Relaxed surfaces of ZrInNi4 (F-43m)

Miller indices refer to the conventional cell with roughly a = 6.9 Å. A slab's termination, or an adsorbate's site, needn't be the most stable one. Unless it was free, the lattice is the bulk crystal's, which may come from another functional.

A (100) slab (6 In, 24 Ni and 6 Zr atoms), relaxed in RPBE:
36
Lattice="6.9923 0 0 0 6.9923 0 0 0 25.4884" pbc="T T F"
Zr 0 0 7.987
Ni 4.494 0.651 8.515
Ni 6.345 2.501 8.494
Ni 0.647 4.491 8.494
Ni 2.499 6.341 8.515
In 2.094 2.09 8.739
In 4.898 4.903 8.739
Ni 4.414 2.606 10.079
Ni 2.578 4.386 10.079
Ni 6.146 0.882 10.285
Ni 0.847 6.111 10.285
Zr 3.496 0 10.935
Zr 0 3.496 10.935
Ni 2.644 2.586 11.806
Ni 4.349 4.407 11.806
Ni 0.907 0.843 11.953
Ni 6.085 6.15 11.953
In 5.209 1.748 12.744
In 1.784 5.244 12.744
Ni 0.907 2.653 13.535
Ni 6.085 4.339 13.535
Ni 2.644 0.911 13.682
Ni 4.349 6.082 13.682
Zr 0 0 14.554
Zr 3.496 3.496 14.553
Ni 6.146 2.614 15.204
Ni 0.847 4.378 15.204
Ni 4.414 0.89 15.409
Ni 2.578 6.102 15.409
In 2.094 1.407 16.75
In 4.898 5.586 16.75
Ni 6.345 0.995 16.995
Ni 4.494 2.845 16.973
Ni 2.499 4.147 16.973
Ni 0.647 5.997 16.995
Zr 0 3.496 17.501

A (100) slab with N added as an adsorbate (6 In, 1 N, 24 Ni and 6 Zr atoms), relaxed in RPBE with the first 25 atoms held:
37
Lattice="6.9923 0 0 0 6.9923 0 0 0 25.4884" pbc="T T F"
Zr 0 0 6.737
Ni 6.345 2.501 7.244
Ni 0.647 4.491 7.244
Ni 4.494 0.651 7.265
Ni 2.499 6.341 7.265
In 2.094 2.09 7.489
In 4.898 4.903 7.489
Ni 4.414 2.606 8.829
Ni 2.578 4.386 8.829
Ni 6.146 0.882 9.035
Ni 0.847 6.111 9.035
Zr 3.496 0 9.685
Zr 0 3.496 9.685
Ni 2.644 2.586 10.556
Ni 4.349 4.407 10.556
Ni 0.907 0.843 10.703
Ni 6.085 6.15 10.703
In 5.209 1.748 11.494
In 1.784 5.244 11.494
Ni 0.907 2.653 12.285
Ni 6.085 4.339 12.285
Ni 2.644 0.911 12.432
Ni 4.349 6.082 12.432
Zr 0 0 13.304
Zr 3.496 3.496 13.303
Ni 0.849 4.388 13.973
Ni 4.437 0.914 14.112
Ni 6.165 2.629 14.056
Ni 2.586 6.115 14.121
In 2.006 1.49 15.322
In 4.975 5.499 15.327
Ni 2.579 4.195 15.671
Ni 0.689 6.087 15.697
Ni 6.194 0.91 15.935
Ni 4.41 2.717 15.918
Zr 0.064 3.56 16.448
N 5.721 2.234 17.085

A (100) slab with N added as an adsorbate (6 In, 1 N, 24 Ni and 6 Zr atoms), relaxed in RPBE with the first 25 atoms held:
37
Lattice="6.9923 0 0 0 6.9923 0 0 0 25.4884" pbc="T T F"
Zr 0 0 6.737
Ni 6.345 2.501 7.244
Ni 0.647 4.491 7.244
Ni 4.494 0.651 7.265
Ni 2.499 6.341 7.265
In 2.094 2.09 7.489
In 4.898 4.903 7.489
Ni 4.414 2.606 8.829
Ni 2.578 4.386 8.829
Ni 6.146 0.882 9.035
Ni 0.847 6.111 9.035
Zr 3.496 0 9.685
Zr 0 3.496 9.685
Ni 2.644 2.586 10.556
Ni 4.349 4.407 10.556
Ni 0.907 0.843 10.703
Ni 6.085 6.15 10.703
In 5.209 1.748 11.494
In 1.784 5.244 11.494
Ni 0.907 2.653 12.285
Ni 6.085 4.339 12.285
Ni 2.644 0.911 12.432
Ni 4.349 6.082 12.432
Zr 0 0 13.304
Zr 3.496 3.496 13.303
Ni 0.848 4.45 14.046
Ni 4.433 0.83 14.056
Ni 6.1 2.637 14.088
Ni 2.632 6.16 14.086
In 1.475 2.026 15.281
Zr 5.359 5.042 15.254
Ni 4.208 2.554 15.709
Ni 6.042 0.81 15.841
Ni 2.72 4.448 15.751
Ni 0.964 6.229 15.843
N 6.327 6.16 16.615
In 3.409 0.071 16.682

A (100) slab with O added as an adsorbate (6 In, 24 Ni, 1 O and 6 Zr atoms), relaxed in RPBE with the first 25 atoms held:
37
Lattice="6.9923 0 0 0 6.9923 0 0 0 25.4884" pbc="T T F"
Zr 0 0 6.737
Ni 6.345 2.501 7.244
Ni 0.647 4.491 7.244
Ni 4.494 0.651 7.265
Ni 2.499 6.341 7.265
In 2.094 2.09 7.489
In 4.898 4.903 7.489
Ni 4.414 2.606 8.829
Ni 2.578 4.386 8.829
Ni 6.146 0.882 9.035
Ni 0.847 6.111 9.035
Zr 3.496 0 9.685
Zr 0 3.496 9.685
Ni 2.644 2.586 10.556
Ni 4.349 4.407 10.556
Ni 0.907 0.843 10.703
Ni 6.085 6.15 10.703
In 5.209 1.748 11.494
In 1.784 5.244 11.494
Ni 0.907 2.653 12.285
Ni 6.085 4.339 12.285
Ni 2.644 0.911 12.432
Ni 4.349 6.082 12.432
Zr 0 0 13.304
Zr 3.496 3.496 13.303
Ni 0.863 4.398 13.94
Ni 6.167 2.633 14.016
Ni 4.44 0.918 14.121
Ni 2.59 6.117 14.142
In 2.041 1.467 15.349
In 4.949 5.54 15.354
Ni 2.529 4.19 15.688
Ni 0.678 6.038 15.707
Ni 6.269 0.937 15.891
Ni 4.429 2.788 15.865
Zr 6.985 3.496 16.375
O 5.731 2.249 17.241

A (100) slab with O added as an adsorbate (6 In, 24 Ni, 1 O and 6 Zr atoms), relaxed in RPBE with the first 25 atoms held:
37
Lattice="6.9923 0 0 0 6.9923 0 0 0 25.4884" pbc="T T F"
Zr 0 0 6.737
Ni 6.345 2.501 7.244
Ni 0.647 4.491 7.244
Ni 4.494 0.651 7.265
Ni 2.499 6.341 7.265
In 2.094 2.09 7.489
In 4.898 4.903 7.489
Ni 4.414 2.606 8.829
Ni 2.578 4.386 8.829
Ni 6.146 0.882 9.035
Ni 0.847 6.111 9.035
Zr 3.496 0 9.685
Zr 0 3.496 9.685
Ni 2.644 2.586 10.556
Ni 4.349 4.407 10.556
Ni 0.907 0.843 10.703
Ni 6.085 6.15 10.703
In 5.209 1.748 11.494
In 1.784 5.244 11.494
Ni 0.907 2.653 12.285
Ni 6.085 4.339 12.285
Ni 2.644 0.911 12.432
Ni 4.349 6.082 12.432
Zr 0 0 13.304
Zr 3.496 3.496 13.303
Ni 6.141 2.59 13.945
Ni 0.791 4.398 14.004
Ni 4.412 0.875 14.15
Ni 2.537 6.105 14.125
In 4.996 5.485 15.266
In 2.084 1.419 15.438
Ni 2.592 4.137 15.648
Ni 6.337 0.936 15.702
Ni 4.551 2.792 15.72
Ni 0.775 6.025 15.926
Zr 0.093 3.527 16.473
O 0.549 4.979 17.58

A (100) slab with O added as an adsorbate (6 In, 24 Ni, 1 O and 6 Zr atoms), relaxed in RPBE with the first 25 atoms held:
37
Lattice="6.9923 0 0 0 6.9923 0 0 0 25.4884" pbc="T T F"
Zr 0 0 6.737
Ni 6.345 2.501 7.244
Ni 0.647 4.491 7.244
Ni 4.494 0.651 7.265
Ni 2.499 6.341 7.265
In 2.094 2.09 7.489
In 4.898 4.903 7.489
Ni 4.414 2.606 8.829
Ni 2.578 4.386 8.829
Ni 6.146 0.882 9.035
Ni 0.847 6.111 9.035
Zr 3.496 0 9.685
Zr 0 3.496 9.685
Ni 2.644 2.586 10.556
Ni 4.349 4.407 10.556
Ni 0.907 0.843 10.703
Ni 6.085 6.15 10.703
In 5.209 1.748 11.494
In 1.784 5.244 11.494
Ni 0.907 2.653 12.285
Ni 6.085 4.339 12.285
Ni 2.644 0.911 12.432
Ni 4.349 6.082 12.432
Zr 0 0 13.304
Zr 3.496 3.496 13.303
Ni 6.143 2.608 13.965
Ni 0.849 4.384 13.965
Ni 4.401 0.875 14.144
Ni 2.592 6.117 14.144
In 2.01 1.491 15.376
In 4.982 5.502 15.378
Ni 6.296 0.962 15.707
Ni 4.459 2.796 15.682
Ni 2.532 4.197 15.683
Ni 0.697 6.032 15.707
Zr 6.991 3.499 16.701
O 0.003 3.502 18.464
